Relaxed structures from a DFT study of these cases:
- an O vacancy with 2 N in place of 2 O beside it near the interface of amorphous HfO2 on amorphous In2O3
- an O vacancy near the interface of amorphous HfO2 on amorphous In2O3

They can include metastable forms and reference structures, such as a clean host or a free molecule. Learned potentials proposed many of the starting structures, and made any amorphous part.

A periodic cell (Hf40In52N2O155, charge +1, net moment 1 μB), relaxed in r2SCAN:
249
Lattice="11 0 0 0 11 0 0 0 26.2338" pbc="T T T"
O 10.879 9.5 0.018
Hf 7.717 8.146 0.237
Hf 5.536 5.52 0.326
O 9.526 7.164 0.29
O 5.836 9.484 0.262
O 10.972 4.581 0.414
O 3.848 6.483 0.534
O 1.056 0.852 0.569
In 1.778 5.708 0.633
In 9.83 0.238 0.66
O 7.729 0.872 0.761
O 2.71 3.695 0.996
O 2.782 9.708 1.119
In 5.721 0.362 1.395
In 0.751 2.915 1.404
In 4.299 8.319 1.424
O 3.778 1.296 1.597
O 6.458 7.216 1.64
O 8.658 9.351 1.681
O 9.891 2.003 1.904
In 10.72 8.35 1.911
In 7.919 2.895 2.049
O 5.565 4.631 2.096
O 1.512 7.289 2.095
In 2.114 0.178 2.457
O 6.097 2.038 2.643
In 4.186 3.094 2.699
O 1.004 4.785 2.885
O 8.241 4.769 2.992
O 0.184 10.217 3.058
O 5.597 10.192 3.23
O 1.356 1.982 3.288
In 7.462 9.219 3.34
In 6.477 5.965 3.446
O 4.247 7.521 3.401
In 10.134 5.357 3.592
In 2.355 6.474 3.798
O 10.051 7.479 3.755
In 10.275 1.473 3.932
O 8.239 2.054 4.111
O 3.499 4.539 4.171
O 7.16 7.598 4.486
O 2.658 10.593 4.502
In 6.325 0.986 4.577
In 1.582 3.629 4.648
O 4.335 2.025 4.653
O 10.435 3.463 4.798
In 4.21 9.079 4.84
O 7.88 10.476 4.933
In 0.77 9.61 5.025
O 2.221 8.082 5.281
O 6.396 5.031 5.41
In 8.27 3.619 5.537
O 9.204 5.518 5.647
O 1.296 5.614 5.558
In 8.952 7.548 5.635
O 10.7 0.496 5.696
In 4.777 3.738 5.825
In 3.184 0.894 6.139
O 6.671 2.414 6.238
O 5.076 10.71 6.161
O 1.821 2.579 6.434
O 10.352 8.921 6.471
O 4.601 7.93 6.614
In 8.977 10.577 6.661
In 10.764 4.95 6.944
In 2.622 6.757 6.984
In 6.004 6.363 7.134
O 7.571 7.914 7.162
O 4.165 5.217 7.252
In 0.315 1.623 7.533
O 4.193 2.356 7.477
O 9.641 3.152 7.473
O 1.869 10.923 7.62
In 5.704 9.366 7.841
In 5.991 1.399 7.901
O 1.535 5.014 8.127
O 7.388 10.79 8.07
O 10.052 6.418 8.277
O 10.107 0.145 8.39
In 2.955 3.633 8.557
O 7.264 5.161 8.6
O 1.674 7.716 8.554
In 0.381 9.323 8.554
In 8.265 7.189 9.042
O 4.694 10.971 9.027
O 5.912 7.676 9.06
O 1.485 2.186 9.38
In 8.725 3.579 9.381
In 2.656 0.372 9.616
O 6.606 2.39 9.637
O 9.554 8.883 9.641
In 0.678 6.095 9.666
In 8.622 10.849 9.973
O 4.008 4.177 10.218
In 5.998 4.476 10.161
O 10.421 4.453 10.182
O 1.327 10.008 10.424
O 9.32 1.853 10.638
In 5.574 0.84 10.884
O 6.687 10.039 10.85
In 0.366 2.853 11.123
O 7.901 7.331 11.124
In 5.65 8.027 11.089
O 7.79 4.281 11.329
O 3.555 7.447 11.27
O 3.594 1.117 11.383
O 0.446 7.195 11.395
O 1.664 4.741 11.582
O 5.676 5.928 11.672
In 9.68 8.299 11.746
In 1.986 8.633 11.834
In 3.632 5.423 12.011
O 9.075 10.305 12.022
O 6.727 1.216 12.532
In 8.275 2.615 12.458
In 7.597 5.936 12.686
O 0.936 1.513 12.766
In 0.099 5.521 12.798
O 10.235 3.636 12.931
In 3.059 2.139 13.131
O 5.919 8.642 13.119
O 4.42 3.693 13.177
In 7.235 10.278 13.18
O 9.482 6.853 13.344
O 0.264 9.02 13.334
In 10.487 10.935 13.375
O 3.175 9.186 13.46
O 9.262 1.528 14.035
O 1.684 3.703 14.177
O 7.184 3.468 14.253
N 3.913 6.188 14.494
Hf 4.585 8.143 14.548
Hf 0.101 2.583 14.608
N 6.763 5.938 14.588
O 8.766 9.326 14.621
O 3.67 0.827 14.681
O 0.632 6.208 14.717
Hf 5.345 4.325 14.867
In 2.202 10.262 14.891
Hf 10.406 7.916 15.09
O 6.914 0.345 15.152
O 0.528 0.478 15.206
Hf 2.312 5.245 15.368
Hf 7.958 2.194 15.641
O 9.692 3.597 15.677
O 1.274 8.502 15.734
O 6.194 8.361 15.788
O 3.576 3.693 15.957
Hf 4.985 0.718 16.23
O 3.724 9.311 16.185
O 5.912 2.54 16.35
O 9.192 6.502 16.276
Hf 8.099 10.037 16.446
Hf 7.11 6.802 16.527
O 9.168 0.797 16.604
O 0.895 2.48 16.628
O 5.666 5.319 16.824
O 10.046 9.264 16.828
Hf 9.403 4.724 17.3
O 1.914 5.176 17.349
Hf 0.088 0.81 17.422
O 6.213 10.635 17.439
O 8.054 3.212 17.501
Hf 2.205 8.598 17.508
O 3.635 1.089 17.638
Hf 2.597 3.123 17.689
O 7.832 8.368 17.773
O 1.461 10.361 17.89
Hf 6.272 3.955 18.09
O 0.63 7.484 18.211
O 7.679 5.584 18.307
O 4.432 3.343 18.604
O 10.689 4.458 18.747
Hf 9.879 8.616 18.791
O 8.493 10.389 18.794
O 10.085 1.584 19.046
O 1.514 1.658 18.975
Hf 6.583 9.672 19.122
O 3.177 9.078 19.279
Hf 1.227 5.845 19.406
O 5.849 7.838 19.394
Hf 2.964 0.17 19.453
O 3.162 6.341 19.546
O 2.162 3.909 19.645
O 9.082 7.186 19.918
O 5.001 10.744 19.924
O 6.126 4.465 20.131
Hf 0.258 2.934 20.159
O 10.505 9.872 20.236
Hf 7.163 6.401 20.255
Hf 8.963 0.584 20.434
O 7.225 1.79 20.596
Hf 4.114 3.636 20.568
Hf 4.052 7.675 20.572
O 0.556 7.38 20.728
O 3.66 1.679 20.834
O 7.223 10.225 21.055
O 0.297 4.888 21.192
O 1.924 10.742 21.24
O 8.451 5.114 21.299
O 9.604 2.468 21.355
O 5.5 6.652 21.548
Hf 5.672 0.752 21.585
Hf 0.853 9.083 21.756
Hf 7.471 3.471 21.852
Hf 9.918 6.513 21.866
O 1.111 2.454 22.004
O 3.22 4.727 21.986
O 7.821 7.577 22.002
O 2.803 8.044 22.096
O 5.395 2.82 22.171
O 9.353 0.1 22.377
O 10.024 8.509 22.657
O 4.268 10.895 22.735
Hf 2.495 1.051 22.845
Hf 8.066 9.541 22.893
Hf 1.335 4.43 23.045
O 6.478 4.767 23.206
Hf 10.248 1.76 23.305
O 0.629 6.418 23.258
Hf 6.54 6.783 23.421
O 6.796 0.306 23.498
O 8.232 2.753 23.524
Hf 4.456 4.402 23.639
O 6.175 8.816 23.642
O 0.833 0.577 23.847
O 3.004 2.822 23.821
O 1.164 9.014 23.845
O 9.176 6.271 23.905
O 10.769 3.632 24.018
O 4.609 6.424 24.035
Hf 2.643 7.298 24.059
O 2.528 5.218 24.509
Hf 5.042 10.285 24.552
Hf 10.478 7.856 24.712
O 8.581 8.997 24.809
O 3.159 0.432 24.874
O 3.533 8.912 24.943
O 9.369 1.086 25.03
Hf 7.45 1.76 25.124
In 9.399 4.731 25.323
O 4.99 3.882 25.527
O 6.921 6.537 25.452
O 5.501 1.124 25.576
O 1.276 7.349 25.631
Hf 1.78 10.108 25.562
In 3.552 2.251 25.885
O 7.859 3.566 26.181

A periodic cell (Hf40In52N2O155, charge +1, net moment 1 μB), relaxed in r2SCAN:
249
Lattice="11 0 0 0 11 0 0 0 26.2338" pbc="T T T"
O 10.895 9.489 0.004
Hf 7.73 8.128 0.218
Hf 5.565 5.491 0.303
O 9.538 7.164 0.294
O 5.841 9.473 0.265
O 10.967 4.57 0.391
O 3.872 6.452 0.513
O 1.059 0.843 0.567
In 1.793 5.68 0.581
In 9.838 0.224 0.664
O 7.725 0.872 0.759
O 2.701 3.678 0.991
O 2.784 9.689 1.121
In 5.713 0.352 1.392
In 0.738 2.911 1.401
In 4.301 8.294 1.385
O 3.768 1.282 1.59
O 6.472 7.187 1.604
O 8.665 9.361 1.656
O 9.889 1.998 1.904
In 10.735 8.335 1.887
In 7.904 2.872 2.025
O 5.564 4.625 2.087
O 1.523 7.25 2.064
In 2.107 0.172 2.451
O 6.077 2.033 2.638
In 4.175 3.09 2.68
O 0.958 4.756 2.877
O 0.186 10.202 3.042
O 8.181 4.708 3.127
O 5.603 10.189 3.235
O 1.339 1.973 3.296
In 7.498 9.254 3.331
In 6.358 6.037 3.439
O 4.287 7.489 3.385
In 10.115 5.386 3.581
O 10.044 7.496 3.739
In 2.355 6.456 3.77
In 10.264 1.484 3.947
O 8.225 2.01 4.07
O 3.473 4.548 4.139
O 7.167 7.628 4.461
O 2.652 10.596 4.511
In 6.303 0.985 4.578
O 4.305 2.042 4.64
In 1.56 3.625 4.637
O 10.403 3.471 4.841
In 4.215 9.086 4.813
O 7.876 10.485 4.946
In 0.757 9.603 5.009
O 2.22 8.074 5.227
In 8.154 3.722 5.312
O 6.318 5.109 5.393
O 1.269 5.616 5.535
O 9.173 5.543 5.624
In 8.931 7.569 5.647
O 10.717 0.507 5.708
In 4.745 3.766 5.803
In 3.181 0.908 6.148
O 5.071 10.742 6.144
O 6.661 2.485 6.182
O 1.828 2.62 6.453
O 10.344 8.933 6.462
O 4.572 7.981 6.615
In 8.986 10.598 6.663
In 10.723 4.907 6.89
In 2.575 6.779 6.951
In 5.96 6.418 7.141
O 4.114 5.258 7.222
O 7.536 7.966 7.16
O 4.208 2.393 7.452
In 0.312 1.652 7.559
O 9.722 3.157 7.597
O 1.881 10.976 7.664
In 5.692 9.446 7.827
In 6.03 1.495 7.895
O 7.391 10.86 8.047
O 1.475 5.055 8.135
O 9.929 6.365 8.231
O 10.109 0.155 8.411
In 2.906 3.656 8.479
O 1.608 7.751 8.499
O 7.247 5.236 8.594
In 0.412 9.413 8.589
O 4.7 0.071 9.039
In 8.209 7.254 9.058
O 5.88 7.774 9.066
O 1.476 2.227 9.393
In 8.773 3.685 9.431
O 6.653 2.467 9.631
In 0.536 6.199 9.578
In 2.679 0.448 9.677
O 9.578 8.877 9.656
In 8.629 10.898 9.979
O 4.045 4.159 10.107
In 6.043 4.523 10.157
O 10.417 4.57 10.358
O 1.393 10.028 10.462
O 9.332 1.924 10.655
O 6.71 10.167 10.819
In 5.585 0.952 10.891
In 5.646 8.133 11.094
In 0.36 2.845 11.151
O 7.833 7.389 11.156
O 3.519 7.489 11.217
O 3.614 1.302 11.414
O 7.759 4.387 11.42
O 0.454 7.155 11.402
O 5.613 6.003 11.596
O 1.703 4.565 11.74
In 3.574 5.444 11.719
In 9.647 8.284 11.763
In 1.974 8.634 11.912
O 9.096 10.332 12.004
In 8.306 2.709 12.502
O 6.719 1.35 12.55
O 0.937 1.51 12.788
In 0.031 5.496 12.764
In 7.399 6.061 12.835
O 10.244 3.608 12.988
In 3.017 2.386 13.134
O 5.95 8.818 13.081
In 7.28 10.418 13.177
O 4.256 4.103 13.328
O 0.237 8.98 13.276
O 9.39 6.831 13.362
In 10.479 10.916 13.406
O 3.246 9.047 13.541
O 9.23 1.514 14.05
O 7.234 3.569 14.336
O 1.647 3.705 14.315
O 3.711 1.048 14.636
O 0.667 6.295 14.645
N 6.115 6.287 14.569
O 8.876 9.408 14.602
Hf 0.112 2.526 14.655
Hf 4.859 8.191 14.681
In 2.35 10.389 14.817
Hf 5.435 4.305 14.966
Hf 10.448 7.983 15.068
O 6.922 0.346 15.166
O 0.556 0.43 15.186
Hf 2.181 5.281 15.567
Hf 7.981 2.16 15.689
O 9.732 3.562 15.724
O 1.301 8.685 15.671
O 6.439 8.616 15.842
N 3.391 6.997 15.855
O 3.607 3.879 16.045
O 3.97 9.704 16.107
Hf 4.991 0.611 16.229
O 9.119 6.453 16.181
O 5.952 2.538 16.382
Hf 7.135 6.818 16.5
Hf 8.12 9.995 16.477
O 9.204 0.764 16.609
O 0.942 2.354 16.656
O 5.771 5.276 16.844
O 10.063 9.193 16.853
Hf 9.416 4.702 17.324
Hf 2.369 8.422 17.321
Hf 0.142 0.69 17.438
O 1.594 4.963 17.375
O 6.324 10.736 17.531
O 8.117 3.166 17.556
O 3.676 1.118 17.654
Hf 2.623 3.01 17.717
O 7.853 8.31 17.813
O 1.571 10.293 17.836
Hf 6.323 3.893 18.117
O 0.739 7.426 18.115
O 7.712 5.567 18.302
O 4.452 3.367 18.609
Hf 9.989 8.562 18.83
O 8.566 10.306 18.819
O 10.594 4.419 18.855
O 1.527 1.567 19.002
O 10.113 1.515 19.055
Hf 6.627 9.625 19.133
O 3.229 8.961 19.153
Hf 2.963 0.053 19.387
Hf 1.215 5.782 19.396
O 5.857 7.784 19.36
O 3.167 6.229 19.501
O 2.154 3.835 19.631
O 9.108 7.157 19.924
O 4.991 10.637 19.937
Hf 0.258 2.874 20.149
O 6.171 4.421 20.15
Hf 7.186 6.37 20.236
O 10.578 9.86 20.243
Hf 8.971 0.552 20.43
Hf 4.051 7.603 20.498
O 7.23 1.758 20.587
Hf 4.129 3.594 20.566
O 0.538 7.374 20.639
O 3.702 1.633 20.8
O 7.236 10.2 21.053
O 0.329 4.866 21.207
O 1.989 10.674 21.223
O 8.466 5.092 21.315
O 9.604 2.442 21.359
Hf 5.66 0.716 21.548
O 5.509 6.618 21.517
Hf 0.889 9.041 21.741
Hf 7.483 3.444 21.846
Hf 9.938 6.483 21.857
O 1.121 2.41 21.996
O 3.231 4.693 21.977
O 7.828 7.558 21.995
O 2.817 7.995 22.044
O 5.404 2.792 22.174
O 9.365 0.071 22.373
O 10.044 8.48 22.642
O 4.288 10.878 22.741
Hf 2.508 1.015 22.823
Hf 8.08 9.515 22.89
Hf 1.355 4.397 23.031
O 6.487 4.743 23.207
O 0.676 6.418 23.216
Hf 10.262 1.728 23.3
Hf 6.523 6.766 23.388
O 6.818 0.284 23.51
O 8.251 2.752 23.538
Hf 4.47 4.365 23.626
O 6.19 8.796 23.647
O 0.847 0.543 23.832
O 3.009 2.792 23.807
O 1.191 8.994 23.825
O 9.231 6.246 23.904
O 10.792 3.599 24.008
O 4.604 6.397 24.002
Hf 2.654 7.273 24.026
O 2.53 5.195 24.508
Hf 5.055 10.269 24.549
Hf 10.495 7.838 24.697
O 8.607 8.981 24.799
O 3.165 0.407 24.867
O 3.546 8.884 24.935
O 9.378 1.067 25.031
Hf 7.452 1.727 25.107
In 9.4 4.677 25.285
O 6.934 6.526 25.42
O 4.984 3.856 25.521
Hf 1.792 10.08 25.55
O 5.5 1.108 25.573
O 1.291 7.337 25.61
In 3.54 2.228 25.875
O 7.842 3.567 26.182

A periodic cell (Hf40In52N2O155, charge +2), relaxed in r2SCAN:
249
Lattice="11 0 0 0 11 0 0 0 26.2338" pbc="T T T"
O 10.899 9.489 0.017
Hf 7.721 8.16 0.215
Hf 5.593 5.487 0.313
O 9.53 7.16 0.276
O 5.855 9.487 0.258
O 10.992 4.58 0.401
O 3.902 6.465 0.499
O 1.069 0.827 0.589
In 1.813 5.697 0.576
In 9.846 0.225 0.671
O 7.732 0.878 0.773
O 2.711 3.691 0.999
O 2.808 9.672 1.143
In 5.715 0.351 1.403
In 0.754 2.917 1.42
In 4.34 8.289 1.421
O 3.766 1.28 1.598
O 6.497 7.21 1.646
O 8.672 9.352 1.677
O 9.905 1.999 1.904
In 10.717 8.318 1.904
In 7.918 2.856 2.043
O 5.56 4.622 2.096
O 1.503 7.233 2.082
In 2.12 0.152 2.471
O 6.079 2.031 2.65
In 4.173 3.076 2.691
O 0.964 4.736 2.903
O 8.197 4.678 3.145
O 0.184 10.185 3.062
O 5.604 10.152 3.225
O 1.35 1.948 3.311
In 7.484 9.178 3.337
O 4.267 7.462 3.407
In 6.403 5.978 3.455
In 10.123 5.36 3.621
In 2.345 6.421 3.784
O 10.011 7.478 3.764
In 10.277 1.429 3.932
O 8.236 1.942 4.069
O 3.466 4.503 4.163
O 7.127 7.583 4.513
O 2.646 10.534 4.518
In 6.304 0.931 4.558
O 4.3 1.976 4.637
In 1.549 3.595 4.661
O 10.397 3.423 4.827
In 4.206 9.028 4.848
In 0.74 9.547 5.024
O 7.843 10.41 4.968
O 2.205 8.025 5.266
In 8.195 3.626 5.359
O 6.334 5.024 5.4
O 1.231 5.579 5.555
O 10.687 0.444 5.704
O 9.158 5.495 5.657
In 8.902 7.521 5.683
In 4.754 3.692 5.796
In 3.165 0.844 6.134
O 6.664 2.398 6.183
O 5.066 10.675 6.176
O 1.807 2.557 6.465
O 10.322 8.879 6.495
O 4.551 7.907 6.659
In 8.952 10.546 6.672
In 10.689 4.88 6.94
In 2.542 6.722 6.982
In 5.943 6.328 7.115
O 4.088 5.185 7.2
O 7.493 7.883 7.204
O 4.195 2.308 7.437
In 0.276 1.558 7.526
O 9.639 3.066 7.493
O 1.842 10.873 7.634
In 5.987 1.35 7.835
In 5.668 9.325 7.873
O 1.453 4.998 8.136
O 7.364 10.745 8.1
O 9.951 6.402 8.256
O 10.073 0.071 8.425
In 2.868 3.57 8.412
O 7.213 5.158 8.57
O 1.607 7.679 8.579
In 0.326 9.286 8.597
O 4.664 10.965 9.027
In 8.173 7.149 9.092
O 5.875 7.683 9.164
O 1.447 2.137 9.342
In 8.655 3.494 9.325
In 2.614 0.32 9.621
O 6.62 2.384 9.563
In 0.536 6.081 9.64
O 9.491 8.829 9.746
O 4.021 4.12 10.028
In 8.562 10.77 10.012
O 10.314 4.407 10.149
In 6.004 4.468 10.134
O 1.286 9.969 10.496
O 9.289 1.747 10.649
In 5.517 0.921 10.826
O 6.621 10.11 10.915
In 0.314 2.821 11.034
O 7.805 7.241 11.214
In 5.636 8.021 11.201
O 3.542 1.163 11.344
O 7.74 4.252 11.316
O 3.503 7.425 11.303
O 0.368 7.116 11.432
O 1.598 4.635 11.478
In 3.521 5.367 11.633
O 5.596 5.875 11.721
In 9.556 8.194 11.835
In 1.919 8.574 11.92
O 8.918 10.216 12.206
In 8.304 2.584 12.407
O 6.56 1.38 12.555
O 0.918 1.522 12.664
In 0.089 5.422 12.784
In 7.466 5.802 12.82
O 10.238 3.577 12.907
In 2.938 2.221 13.043
O 4.257 3.829 13.012
O 5.909 8.667 13.214
In 7.017 10.423 13.162
In 10.54 10.992 13.2
O 0.088 8.969 13.289
O 9.362 6.663 13.436
O 3.127 9.072 13.562
O 9.26 1.518 14.002
O 7.337 3.606 14.128
O 1.681 3.727 14.232
O 0.885 6.327 14.487
O 3.724 1.046 14.608
Hf 0.134 2.564 14.647
Hf 5.361 3.989 14.628
N 5.884 6.04 14.561
Hf 4.649 8.162 14.848
In 2.276 10.424 14.849
Hf 10.603 7.836 15.03
O 0.514 0.474 15.059
O 7.035 0.33 15.172
O 8.745 8.766 15.318
Hf 8.013 2.257 15.594
Hf 2.338 5.39 15.606
O 9.732 3.622 15.712
O 1.149 8.802 15.77
O 3.772 3.98 15.911
O 6.333 5.542 15.971
N 3.385 7.052 16.044
O 6.2 8.496 16.015
O 3.903 9.766 16.095
Hf 4.986 0.624 16.222
O 5.952 2.585 16.169
O 9.6 6.474 16.372
Hf 7.623 7.254 16.43
O 9.253 1.01 16.588
O 0.995 2.356 16.588
Hf 8.233 10.265 16.717
Hf 2.456 8.457 17.307
Hf 9.414 4.705 17.354
O 1.678 4.962 17.373
O 10.217 9.807 17.359
Hf 0.166 0.675 17.514
O 7.94 3.293 17.506
O 6.243 10.693 17.481
O 3.765 1.228 17.651
Hf 2.586 3.012 17.723
Hf 6.201 4.218 17.78
O 1.76 10.406 17.819
O 8.065 8.472 17.948
O 7.604 5.787 18.071
O 0.835 7.452 18.131
O 4.427 3.619 18.448
O 10.624 4.425 18.838
O 8.291 10.71 18.839
Hf 10.208 8.527 18.942
O 1.56 1.619 18.984
O 10.161 1.548 19.103
O 3.299 8.966 19.175
Hf 6.565 9.735 19.207
Hf 2.993 0.098 19.397
Hf 1.263 5.799 19.394
O 5.904 7.86 19.421
O 2.163 3.854 19.623
O 3.223 6.184 19.587
O 6.223 4.519 19.873
O 9.168 7.086 19.889
O 4.989 10.757 19.945
Hf 0.281 2.915 20.183
Hf 7.212 6.408 20.17
O 10.513 9.911 20.306
Hf 8.938 0.663 20.475
Hf 4.179 3.75 20.476
Hf 4.084 7.609 20.536
O 0.545 7.484 20.598
O 3.76 1.77 20.723
O 7.239 1.846 20.687
O 7.186 10.274 21.115
O 0.349 4.935 21.181
O 2.001 10.74 21.21
O 8.446 5.15 21.323
O 9.62 2.526 21.388
O 5.547 6.543 21.489
Hf 5.641 0.845 21.559
Hf 0.909 9.111 21.788
Hf 7.514 3.511 21.91
Hf 9.934 6.537 21.861
O 1.135 2.465 22.011
O 3.226 4.707 21.958
O 7.838 7.624 21.958
O 2.829 8.05 22.045
O 5.413 2.958 22.112
O 9.349 0.14 22.415
O 10.053 8.526 22.657
O 4.29 10.975 22.748
Hf 2.502 1.079 22.854
Hf 8.078 9.575 22.9
Hf 1.363 4.455 23.031
O 0.687 6.475 23.192
Hf 10.264 1.782 23.335
O 6.53 4.78 23.285
Hf 6.552 6.805 23.369
O 6.813 0.348 23.556
O 8.267 2.788 23.572
Hf 4.483 4.417 23.602
O 6.189 8.838 23.632
O 0.846 0.584 23.832
O 3.036 2.829 23.816
O 1.206 9.038 23.843
O 9.224 6.287 23.896
O 4.609 6.453 23.935
O 10.796 3.669 24.006
Hf 2.672 7.317 24.034
O 2.545 5.238 24.496
Hf 5.063 10.312 24.551
Hf 10.497 7.878 24.707
O 8.607 9.022 24.81
O 3.161 0.436 24.886
O 3.562 8.921 24.934
O 9.396 1.126 25.067
Hf 7.457 1.763 25.141
In 9.407 4.741 25.324
O 6.91 6.579 25.42
O 4.984 3.894 25.504
O 5.5 1.143 25.605
O 1.3 7.358 25.61
Hf 1.814 10.094 25.594
In 3.563 2.259 25.885
O 7.835 3.616 26.211

A periodic cell (Hf40In52N2O155, charge +2), relaxed in r2SCAN:
249
Lattice="11 0 0 0 11 0 0 0 26.2338" pbc="T T T"
O 10.876 9.518 0.016
Hf 7.708 8.165 0.242
Hf 5.545 5.53 0.326
O 9.515 7.187 0.3
O 5.818 9.503 0.265
O 10.958 4.598 0.423
O 3.85 6.493 0.513
O 1.044 0.866 0.575
In 1.773 5.72 0.635
In 9.816 0.255 0.667
O 7.711 0.903 0.761
O 2.693 3.717 0.988
O 2.774 9.731 1.119
In 5.7 0.38 1.401
In 0.74 2.929 1.412
In 4.278 8.327 1.411
O 3.758 1.32 1.592
O 6.458 7.213 1.618
O 8.657 9.391 1.666
O 9.886 2.019 1.911
In 10.73 8.37 1.911
In 7.904 2.895 2.046
O 5.544 4.651 2.097
O 1.53 7.303 2.094
In 2.108 0.194 2.47
O 6.075 2.057 2.646
In 4.171 3.107 2.706
O 0.98 4.796 2.897
O 8.173 4.728 3.145
O 0.189 10.222 3.07
O 5.598 10.203 3.23
O 1.343 1.998 3.299
In 7.489 9.269 3.341
O 4.282 7.497 3.396
In 6.341 6.051 3.458
In 10.116 5.387 3.594
O 10.026 7.496 3.733
In 2.349 6.473 3.801
In 10.267 1.487 3.955
O 8.229 2.021 4.077
O 3.478 4.557 4.171
O 7.149 7.646 4.472
O 2.669 10.6 4.511
In 6.314 0.996 4.583
O 4.318 2.046 4.655
In 1.562 3.635 4.664
O 10.403 3.483 4.828
In 4.225 9.085 4.834
O 7.892 10.492 4.949
In 0.782 9.622 5.04
In 8.16 3.736 5.322
O 2.233 8.082 5.264
O 6.321 5.108 5.403
O 1.285 5.622 5.572
In 8.928 7.58 5.629
O 10.733 0.514 5.716
O 9.189 5.553 5.659
In 4.75 3.761 5.833
O 5.096 10.735 6.141
In 3.2 0.905 6.155
O 6.674 2.49 6.194
O 1.844 2.599 6.456
O 10.356 8.92 6.472
O 4.595 7.961 6.623
In 9.012 10.601 6.664
In 10.743 4.929 6.929
In 2.607 6.765 6.982
In 5.983 6.396 7.16
O 7.559 7.937 7.169
O 4.146 5.239 7.279
O 4.224 2.376 7.478
In 0.349 1.637 7.584
O 9.775 3.154 7.621
O 1.9 10.937 7.649
In 5.738 9.415 7.818
In 6.048 1.456 7.881
O 7.424 10.839 8.044
O 1.507 5.01 8.161
O 9.976 6.317 8.336
O 10.148 0.133 8.415
In 2.948 3.636 8.546
O 1.637 7.715 8.537
O 7.263 5.195 8.61
In 0.397 9.348 8.597
O 4.745 0.012 9.019
In 8.232 7.224 9.068
O 5.91 7.743 9.068
O 1.533 2.173 9.434
In 8.824 3.697 9.436
In 2.71 0.346 9.644
O 6.671 2.401 9.632
In 0.64 6.136 9.656
O 9.556 8.865 9.66
In 8.675 10.895 9.976
In 6.021 4.434 10.125
O 4.037 4.07 10.223
O 10.44 4.559 10.437
O 1.383 9.978 10.462
O 9.394 1.916 10.651
O 6.785 10.132 10.834
In 5.637 0.897 10.877
In 5.634 8.079 11.085
In 0.439 2.837 11.172
O 7.822 7.362 11.173
O 3.553 7.436 11.267
O 3.657 1.006 11.436
O 7.777 4.31 11.378
O 0.407 7.203 11.419
O 5.647 5.924 11.578
O 1.707 4.704 11.672
In 9.618 8.283 11.774
In 3.655 5.364 11.944
In 1.992 8.598 11.9
O 9.176 10.338 12.008
In 8.368 2.657 12.47
O 6.77 1.322 12.555
In 0.004 5.499 12.719
O 0.995 1.472 12.835
In 7.413 5.932 12.753
O 10.302 3.583 13
O 5.886 8.867 13.057
In 7.31 10.386 13.147
In 3.11 2.005 13.172
O 4.465 3.569 13.213
O 9.326 6.779 13.376
O 0.269 8.925 13.408
In 10.492 10.855 13.501
O 3.161 8.988 13.599
O 9.303 1.525 14.067
O 1.751 3.673 14.248
O 7.316 3.67 14.338
N 4.221 6.1 14.396
N 5.784 6.221 14.456
Hf 0.184 2.532 14.637
O 0.699 6.216 14.61
Hf 4.793 8.169 14.58
O 8.873 9.459 14.562
O 3.73 0.658 14.736
Hf 5.37 4.172 14.905
Hf 10.44 7.905 15.089
In 2.264 10.095 15.064
O 6.961 0.41 15.167
O 0.604 0.388 15.264
Hf 2.388 5.258 15.287
Hf 8.055 2.198 15.651
O 9.781 3.576 15.721
O 6.513 8.553 15.704
O 1.274 8.398 15.883
O 3.628 3.661 15.957
O 8.987 6.443 16.129
Hf 5.048 0.782 16.264
O 3.777 8.939 16.327
O 5.986 2.566 16.358
Hf 8.079 10.01 16.428
O 9.219 0.78 16.619
O 0.949 2.412 16.641
Hf 7.074 6.864 16.603
O 5.733 5.283 16.826
O 9.958 9.137 16.809
O 1.861 5.113 17.182
Hf 9.396 4.732 17.277
O 6.196 10.626 17.433
Hf 0.145 0.762 17.454
O 8.103 3.217 17.533
O 3.633 1.082 17.625
Hf 2.599 3.143 17.671
Hf 2.252 8.401 17.677
O 7.769 8.324 17.857
O 1.465 10.263 17.943
Hf 6.317 3.952 18.135
O 0.467 7.39 18.183
O 7.684 5.611 18.336
O 4.456 3.334 18.607
O 10.674 4.454 18.73
Hf 9.846 8.614 18.822
O 8.468 10.387 18.782
O 1.54 1.69 18.989
O 10.115 1.561 19.062
O 2.963 6.673 19.139
Hf 6.549 9.699 19.148
Hf 1.116 5.855 19.413
O 5.787 7.866 19.4
O 3.219 9.168 19.371
Hf 2.972 0.204 19.459
O 2.187 4.002 19.601
O 5.03 10.855 19.902
O 9.068 7.202 19.96
O 6.114 4.489 20.147
Hf 0.254 2.936 20.161
O 10.478 9.884 20.249
Hf 7.143 6.429 20.281
Hf 8.958 0.593 20.432
Hf 3.98 7.644 20.525
O 7.227 1.82 20.597
Hf 4.12 3.612 20.572
O 0.544 7.401 20.722
O 3.628 1.696 20.871
O 7.215 10.243 21.064
O 0.271 4.901 21.182
O 8.438 5.136 21.304
O 1.894 10.771 21.252
O 9.603 2.484 21.352
O 5.453 6.674 21.522
Hf 5.682 0.775 21.608
Hf 0.837 9.112 21.763
Hf 7.47 3.495 21.864
O 3.233 4.805 21.915
Hf 9.901 6.532 21.892
O 1.114 2.484 21.988
O 7.791 7.593 22.017
O 2.782 8.048 22.067
O 5.396 2.837 22.177
O 9.343 0.124 22.381
O 10.007 8.527 22.663
O 4.263 10.911 22.733
Hf 2.489 1.069 22.839
Hf 8.06 9.566 22.907
Hf 1.334 4.447 23.03
O 6.458 4.809 23.188
O 0.639 6.441 23.234
Hf 10.238 1.781 23.314
Hf 6.488 6.826 23.422
O 6.796 0.341 23.506
O 8.232 2.8 23.542
Hf 4.44 4.438 23.623
O 6.162 8.858 23.643
O 0.821 0.61 23.85
O 2.997 2.864 23.78
O 1.152 9.039 23.845
O 9.198 6.288 23.919
O 10.776 3.658 24.009
O 4.574 6.465 24.009
Hf 2.619 7.322 24.053
O 2.526 5.237 24.483
Hf 5.025 10.31 24.561
Hf 10.467 7.882 24.725
O 8.573 9.021 24.815
O 3.147 0.474 24.867
O 3.512 8.944 24.937
O 9.356 1.115 25.036
Hf 7.434 1.789 25.131
In 9.397 4.74 25.322
O 6.906 6.567 25.431
O 4.984 3.908 25.502
O 5.487 1.149 25.579
O 1.259 7.348 25.627
Hf 1.767 10.149 25.566
In 3.547 2.286 25.878
O 7.838 3.608 26.198
